Relaxed surfaces of SrAl2O4 (C2)

Miller indices refer to the conventional cell with roughly a = 9.0 Å, b = 5.1 Å, c = 8.5 Å, beta = 93.6°. A slab's termination, or an adsorbate's site, needn't be the most stable one. Unless it was free, the lattice is the bulk crystal's, which may come from another functional.

A (001) slab (8 Al, 16 O and 4 Sr atoms), relaxed in r2SCAN with the first 14 atoms held:
28
Lattice="5.0652 0 0 -2.5326 4.4875 0 0 0 30.9071" pbc="T T F"
Al 2.367 1.53 12.065
O 4.105 1.574 12.291
O 1.666 0 12.544
O 1.572 2.914 12.797
Al -0.166 2.958 13.022
Sr 2.539 4.472 14.591
O -0.565 2.857 14.722
O 1.273 1.447 16.185
Al 0.11 2.757 16.337
O 0.999 4.217 16.786
Al 2.643 1.19 17.235
O -1.26 2.501 17.387
O 1.968 1.09 18.85
Sr 2.539 3.962 18.981
O 1.286 1.801 7.699
Al 0.288 3.04 8.235
O 3.476 0.054 8.687
Al 2.622 1.567 8.767
O -1.289 2.873 8.808
O 1.895 1.717 10.381
Sr -2.463 4.402 10.522
Al 2.362 0.968 20.552
O 4.103 0.994 20.786
O -0.878 3.919 21.02
O 1.548 2.326 21.326
Al -0.206 2.383 21.602
Sr 2.529 3.928 22.924
O -0.645 2.291 23.266

A (10-1) slab (32 Al, 64 O and 16 Sr atoms), relaxed in r2SCAN with the first 44 atoms held:
112
Lattice="10.1304 0 0 0 11.9639 0 0 0 28.1301" pbc="T T F"
O 1.572 7.87 12.177
O 6.637 7.87 12.177
Al 4.899 8.061 12.305
Al 9.964 8.061 12.305
Sr 2.539 10.241 12.337
Sr 7.604 10.241 12.337
O 3.806 0.438 12.424
O 8.871 0.438 12.424
O 1.273 2.034 12.524
O 6.338 2.034 12.524
Sr 0.006 4.195 12.611
Sr 5.071 4.195 12.611
Al 2.367 6.375 12.643
Al 7.432 6.375 12.643
O 4.105 6.566 12.771
O 9.17 6.566 12.771
Al 0.11 1.002 13.346
Al 5.176 1.002 13.346
O 4.5 9.196 13.575
O 9.566 9.196 13.575
O 1.666 5.636 14.065
O 6.732 5.636 14.065
O 0.999 11.618 14.065
O 6.064 11.618 14.065
O 4.5 2.077 14.555
O 9.566 2.077 14.555
Al 0.11 10.271 14.784
Al 5.176 10.271 14.784
O 4.105 4.706 15.359
O 9.17 4.706 15.359
Al 2.367 4.897 15.487
Al 7.432 4.897 15.487
Sr 0.006 7.077 15.519
Sr 5.071 7.077 15.519
O 1.273 9.239 15.606
O 6.338 9.239 15.606
O 3.806 10.835 15.707
O 8.871 10.835 15.707
Sr 2.539 1.032 15.793
Sr 7.604 1.032 15.793
Al 4.899 3.212 15.825
Al 9.964 3.212 15.825
O 1.572 3.403 15.953
O 6.637 3.403 15.953
O 8.098 0.762 8.084
O 3.632 10.031 8.296
O 5.723 6.897 8.413
O 9.321 10.1 8.658
Al 5.424 5.329 8.888
Sr 3.281 7.759 8.928
O 6.627 10.031 8.91
Al 7.97 11.203 8.926
Sr 5.948 1.49 8.954
Sr 10.045 1.859 9.049
O 6.481 3.977 9.009
O 1.165 4.166 9.087
O 0.781 7.433 9.096
Sr 7.721 7.87 9.141
O 3.785 5.193 9.278
Al 2.776 11.255 9.353
Al 5.005 10.158 9.471
Al 0.52 5.764 9.626
Al 0.292 9.152 9.617
O 8.955 5.498 9.73
O 4.423 11.781 9.836
O 1.96 0.779 9.965
Al 2.607 4.242 10.095
O 1.71 10.035 10.073
Al 7.755 4.332 10.197
O 7.32 0.097 10.463
O 8.473 2.823 10.78
O 4.526 8.951 10.771
O 9.267 8.774 10.903
O 3.427 3.029 11.015
O 1.719 5.413 11.196
O 6.903 5.187 11.443
Al 2.673 1.5 11.499
Al 7.712 1.401 11.598
Al 2.647 9.872 16.532
Al 7.738 9.773 16.631
O 1.838 6.086 16.687
O 6.784 5.86 16.934
O 8.492 8.244 17.115
O 4.201 2.499 17.227
O 3.408 8.45 17.35
O 9.591 2.322 17.359
O 2.255 11.176 17.667
Al 2.69 6.94 17.933
Al 7.672 7.031 18.035
O 6.776 1.238 18.058
O 7.025 10.494 18.165
O 9.488 11.455 18.294
O 3.89 5.775 18.4
Al 5.357 2.121 18.513
Al 5.586 5.508 18.504
Al 10.07 1.115 18.659
Al 7.841 0.018 18.777
O 8.851 6.08 18.852
Sr 2.656 3.403 18.989
O 5.847 3.84 19.034
O 6.231 7.106 19.043
O 1.416 7.296 19.121
Sr 4.98 9.414 19.081
Al 2.905 0.069 19.204
O 1.562 1.242 19.22
Sr 8.346 3.514 19.203
Al 0.359 5.944 19.242
Sr 0.882 9.783 19.176
O 4.255 1.173 19.472
O 0.657 4.375 19.717
O 8.697 1.242 19.834
O 3.033 10.511 20.046

A (001) slab (8 Al, 16 O and 4 Sr atoms), relaxed in r2SCAN with the first 13 atoms held:
28
Lattice="5.0652 0 0 -2.5326 4.4875 0 0 0 30.8012" pbc="T T F"
O 1.968 1.631 11.959
Sr 0.006 0.015 12.091
Al 2.367 1.53 13.659
O 4.105 1.574 13.885
O 1.666 0 14.138
O 1.572 2.914 14.391
Al -0.166 2.958 14.616
Sr 2.539 4.472 16.185
O -0.565 2.857 16.316
O 1.273 1.447 17.779
Al 0.11 2.757 17.931
O 0.999 4.217 18.38
Al 2.643 1.19 18.829
O -0.294 3.7 7.688
Sr 0.079 0.108 8.009
O 1.142 1.886 9.329
Al 0.07 3.294 9.322
O 3.49 0.191 10.046
O -1.45 3.09 10.206
Al 2.571 1.677 10.316
O -1.253 2.495 18.978
O 1.939 1.162 20.444
Sr 2.567 3.915 20.576
Al 2.401 0.946 22.134
O 4.131 1.011 22.276
O -0.762 3.852 22.453
Al -0.036 2.368 22.738
O 1.623 2.252 22.957

A (100) slab (12 Al, 24 O and 6 Sr atoms), relaxed in r2SCAN with the first 14 atoms held:
42
Lattice="5.0652 0 0 0 8.502 0 0 0 27.4644" pbc="T T F"
Sr 2.539 2.329 12.178
O 4.199 0.285 12.293
O 0.999 4.536 12.293
Sr 2.539 6.743 12.408
O 1.572 0.638 13.847
Al 4.899 0.86 13.789
O 4.5 2.563 13.782
Al 0.11 4.181 13.779
O 3.806 5.245 13.968
O 1.273 4.112 15.097
O 4.105 0.218 15.217
Al 2.643 5.177 15.286
O 1.968 6.795 15.283
Al 2.367 8.497 15.275
O 1.433 8.411 7.832
O 3.806 4.378 7.88
Sr 4.987 2.207 8.104
Sr 5.009 6.537 8.118
O 2.138 2.31 9.097
Al 2.285 0.534 9.189
Al 2.765 3.974 9.207
O 4.027 0.272 9.352
O 1.348 4.963 9.508
O 3.876 3.763 10.603
O 1.536 0.08 10.746
Al 0.149 4.871 10.795
O 4.552 6.503 10.796
Al 4.886 8.231 10.794
Sr 0.02 2.586 16.722
Sr 0.014 6.966 16.706
O 1.662 0.448 16.818
O 3.542 4.955 16.79
O 2.255 2.787 17.836
Al 2.428 1.116 18.28
Al 2.681 4.408 18.261
O 4.122 0.63 18.373
O 1.247 5.405 18.505
O 3.829 4.371 19.561
Al 0.042 0.076 19.67
O 1.577 0.731 19.73
Al 5.057 5.504 19.662
O 4.771 7.044 20.285

A (001) slab (12 Al, 24 O and 6 Sr atoms), relaxed in r2SCAN with the first 18 atoms held:
42
Lattice="5.0652 0 0 -2.5326 4.4875 0 0 0 39.3919" pbc="T T F"
Sr 2.539 4.472 14.591
O -0.565 2.857 14.722
O 1.273 1.447 16.185
Al 0.11 2.757 16.337
O 0.999 4.217 16.786
Al 2.643 1.19 17.235
O -1.26 2.501 17.387
O 1.968 1.09 18.85
Sr 2.539 3.962 18.981
Al 2.367 0.989 20.55
O 4.105 1.033 20.776
O -0.866 3.947 21.029
O 1.572 2.374 21.281
Al -0.166 2.417 21.507
Sr 2.539 3.932 23.076
O -0.565 2.316 23.207
O 1.273 0.906 24.67
Al 0.11 2.217 24.822
O 1.269 1.83 7.702
Al 0.275 3.072 8.24
O 3.456 0.086 8.703
Al 2.606 1.602 8.77
O -1.308 2.907 8.795
O 1.871 1.775 10.383
Sr -2.456 4.429 10.515
Al 2.367 1.555 12.057
O 4.112 1.603 12.239
O 1.705 0.007 12.527
O 1.592 2.911 12.856
Al -0.151 2.959 13.024
O 0.998 3.678 25.273
Al 2.641 0.652 25.724
O 3.804 1.963 25.867
O 1.965 0.563 27.341
Sr 2.539 3.428 27.448
Al 2.361 0.432 29.042
O 4.104 0.455 29.261
O -0.877 3.38 29.504
O 1.546 1.787 29.816
Al -0.208 1.842 30.085
Sr 2.528 3.393 31.405
O -0.654 1.743 31.747

A (001) slab (12 Al, 24 O and 6 Sr atoms), relaxed in r2SCAN with the first 17 atoms held:
42
Lattice="5.0652 0 0 -2.5326 4.4875 0 0 0 39.2859" pbc="T T F"
Al -0.166 2.958 14.616
Sr 2.539 4.472 16.185
O -0.565 2.857 16.316
O 1.273 1.447 17.779
Al 0.11 2.757 17.931
O 0.999 4.217 18.38
Al 2.643 1.19 18.829
O -1.26 2.501 18.981
O 1.968 1.09 20.444
Sr 2.539 3.962 20.575
Al 2.367 0.989 22.144
O 4.105 1.033 22.37
O -0.866 3.947 22.622
O 1.572 2.374 22.875
Al -0.166 2.417 23.101
Sr 2.539 3.932 24.67
O -0.565 2.316 24.801
O -0.234 3.784 7.688
Sr 0.057 0.082 8.02
Al 0.038 3.31 9.321
O 1.059 1.867 9.367
O 3.421 0.19 10.115
O -1.532 3.109 10.108
Al 2.514 1.691 10.327
O 1.95 1.77 11.984
Sr 2.523 4.468 12.071
Al 2.365 1.545 13.664
O 4.11 1.578 13.865
O -0.851 4.48 14.096
O 1.578 2.902 14.449
O 1.276 0.901 26.25
Al 0.11 2.209 26.417
O 0.981 3.668 26.9
Al 2.626 0.649 27.326
O 3.806 1.945 27.458
O 1.911 0.648 28.937
Sr 2.556 3.368 29.058
Al 2.388 0.396 30.621
O 4.118 0.455 30.757
O -0.761 3.291 30.91
Al -0.044 1.808 31.223
O 1.609 1.68 31.478
